Relaxed structures from a DFT study of interstitial Si in SiC (P63mc); 4H polytype

They can include metastable forms, forms that only their symmetry keeps from distorting, and reference structures, such as a clean host or a free molecule. Many lattices were held, and may come from another functional. Learned potentials proposed many of the starting structures, and made any amorphous part.

A supercell with the defect (80 C and 81 Si atoms, charge +4), relaxed in r2SCAN:
161
Lattice="-6.1558 10.6622 0 7.6948 -2.6655 -10.0772 -12.3116 -5.3311 0" pbc="T T T"
Si -7.687 -2.661 -10.071
Si -7.691 2.659 -10.074
Si -6.154 -5.298 -10.045
Si 4.605 -2.659 -10.047
Si -9.204 -0.015 -10.044
Si -10.76 2.673 -10.045
Si -3.11 5.313 -10.047
Si 0 5.317 -10.047
C -6.156 -5.327 -8.176
C -3.081 -5.339 -8.195
C -7.696 -2.664 -8.187
C -4.624 -2.668 -8.193
C -1.54 -2.668 -8.171
C 1.547 -2.669 -8.197
C 4.617 -2.665 -8.18
C -9.231 0 -8.176
C -6.163 0.002 -8.192
C -3.08 0.002 -8.17
C 0.002 0.001 -8.172
C 3.084 0 -8.197
C -10.772 2.665 -8.18
C -7.699 2.666 -8.191
C -4.624 2.668 -8.194
C -1.538 2.675 -8.197
C 1.541 2.672 -8.197
C -6.158 5.325 -8.194
C -3.083 5.329 -8.175
C 0 5.332 -8.181
Si -4.619 -6.221 -7.552
Si -6.164 -3.553 -7.554
Si -3.099 -3.569 -7.591
Si 0.016 -3.57 -7.592
Si -7.697 -0.891 -7.553
Si -4.641 -0.896 -7.59
Si -1.54 -0.889 -7.627
Si 1.56 -0.896 -7.592
Si 4.619 -0.886 -7.554
Si -6.162 1.777 -7.564
Si -3.084 1.801 -7.592
Si 0.003 1.801 -7.591
Si 3.08 1.78 -7.565
Si -7.698 4.438 -7.563
Si -4.623 4.44 -7.559
Si -1.54 4.449 -7.555
Si 1.543 4.446 -7.553
Si -3.075 7.105 -7.555
Si -9.231 1.777 -7.549
Si 0.002 7.109 -7.548
C -7.69 -6.222 -5.664
C -9.236 -3.554 -5.668
C -6.163 -3.556 -5.66
C -3.112 -3.58 -5.684
C -10.773 -0.88 -5.662
C -7.705 -0.891 -5.661
C -4.656 -0.902 -5.683
C 1.575 -0.902 -5.686
C -12.313 1.777 -5.661
C -9.236 1.779 -5.659
C -6.16 1.778 -5.665
C -3.084 1.816 -5.685
C 0.005 1.818 -5.685
C -10.779 4.436 -5.661
C -7.697 4.442 -5.665
C -4.616 4.445 -5.664
C -1.538 4.448 -5.661
C -6.126 7.085 -5.685
C -3.074 7.108 -5.662
C -1.541 -0.888 -5.611
Si -1.542 -2.832 -5.183
Si -3.223 0.083 -5.183
Si 0.144 0.085 -5.181
Si -9.2 -5.323 -5.046
Si -6.156 -5.336 -5.038
Si -7.7 -2.663 -5.04
Si -4.641 -2.678 -5.048
Si -10.75 -2.638 -5.045
Si -12.308 0.008 -5.036
Si -9.237 0.007 -5.037
Si -6.193 0.008 -5.045
Si -13.842 2.666 -5.037
Si -10.774 2.661 -5.035
Si -7.702 2.663 -5.04
Si -4.641 2.685 -5.046
Si -1.539 2.691 -5.047
Si -9.246 5.296 -5.044
Si -6.152 5.302 -5.046
Si -3.076 5.333 -5.04
Si -4.595 7.986 -5.048
Si -1.541 -0.889 -3.784
C -9.248 -5.341 -3.158
C -10.787 -2.672 -3.156
C -7.709 -2.671 -3.151
C -4.654 -2.687 -3.156
C -6.147 -0.009 -3.155
C -3.03 -0.028 -3.176
C -0.051 -0.029 -3.176
C -13.843 2.663 -3.151
C -4.606 2.663 -3.155
C -1.538 2.703 -3.156
C -12.324 5.322 -3.151
C -9.237 5.343 -3.154
C -6.153 5.341 -3.156
C -3.073 5.333 -3.153
C -4.584 7.978 -3.157
C -7.696 8.053 -3.176
C -12.306 0.01 -3.15
C -9.233 -0.003 -3.148
C -10.769 2.67 -3.147
C -7.693 2.665 -3.15
Si -10.726 -4.416 -2.505
Si -7.697 -4.444 -2.515
Si -9.235 -1.774 -2.514
Si -6.192 -1.783 -2.51
Si -12.297 -1.745 -2.509
Si -13.843 0.892 -2.514
Si -10.766 0.895 -2.515
Si -7.701 0.89 -2.516
Si -4.664 0.913 -2.505
Si -15.355 3.55 -2.509
Si -12.307 3.547 -2.514
Si -9.233 3.547 -2.515
Si -6.164 3.548 -2.513
Si -3.086 3.58 -2.508
Si -10.796 6.191 -2.509
Si -7.696 6.165 -2.505
Si -4.598 6.198 -2.508
Si -3.226 -1.863 -2.396
Si -1.537 1.055 -2.395
Si -6.01 8.803 -2.396
C -10.782 -4.45 -0.635
C -12.312 -1.775 -0.622
C -9.238 -1.779 -0.621
C -6.161 -1.782 -0.623
C -13.849 0.889 -0.624
C -10.77 0.89 -0.618
C -7.692 0.888 -0.621
C -4.607 0.883 -0.635
C -1.538 0.898 -0.582
C -15.388 3.552 -0.623
C -12.31 3.552 -0.619
C -9.23 3.557 -0.62
C -6.154 3.555 -0.622
C -3.074 3.558 -0.622
C -13.857 6.216 -0.627
C -10.779 6.218 -0.622
C -7.693 6.23 -0.636
C -4.612 6.221 -0.622
C -9.244 8.879 -0.582
C -6.148 8.88 -0.583
Si -10.776 -2.662 -0.001
Si -7.704 -2.674 -0.002
Si -12.313 0.006 -0.006
Si -9.236 0 -0.008
Si -6.16 -0.008 -0.007
Si -13.848 2.663 -0.001
Si -10.773 2.666 -0.008
Si -7.695 2.665 -0.007
Si -4.611 2.674 -0.002
Si -12.322 5.326 -0.003
Si -9.242 5.331 -0.006
Si -6.146 5.332 -0.001
